Relaxed crystal structures

Pb3SiO5 (P21), relaxed in HSE06:
{"group": "P2_1", "cell": {"a": 5.317, "b": 10.522, "c": 5.476, "beta": 93.29}, "sites": [["Pb", "2a", -0.001, 0, 0.0209], ["Pb", "2a", 0.0373, 0.7329, 0.4848], ["Pb", "2a", 0.4665, 0.2453, 0.0644], ["Si", "2a", 0.4588, 0.0131, 0.5625], ["O", "2a", 0.1336, 0.6918, 0.8852], ["O", "2a", 0.2424, 0.5504, 0.3899], ["O", "2a", 0.3128, 0.0682, 0.7981], ["O", "2a", 0.3341, 0.0855, 0.3181], ["O", "2a", 0.4204, 0.8599, 0.5423]]}

Sn3SiO5 (P21), relaxed in HSE06:
{"group": "P2_1", "cell": {"a": 5.397, "b": 10.038, "c": 5.425, "beta": 91.86}, "sites": [["Sn", "2a", -0.0245, 0, 0.0009], ["Sn", "2a", 0.0786, 0.7465, 0.4892], ["Sn", "2a", 0.469, 0.2434, 0.0776], ["Si", "2a", 0.4375, 0.0257, 0.5722], ["O", "2a", 0.1644, 0.6738, 0.849], ["O", "2a", 0.2807, 0.5779, 0.3483], ["O", "2a", 0.2557, 0.0805, 0.7874], ["O", "2a", 0.3404, 0.0884, 0.3086], ["O", "2a", 0.4243, 0.8626, 0.5672]]}

GeSi3O5 (Cmc21), relaxed in HSE06:
{"group": "Cmc2_1", "cell": {"a": 10.97, "b": 7.245, "c": 8.974}, "sites": [["Ge", "4a", 0, 0.1083, 0], ["Si", "4a", 0, 0.4679, 0.4528], ["Si", "8b", 0.1308, 0.1819, 0.6842], ["O", "4a", 0, 0.0997, 0.7993], ["O", "4a", 0, 0.308, 0.5914], ["O", "4a", 0, 0.3408, 0.0511], ["O", "8b", 0.1298, 0.0041, 0.5638]]}
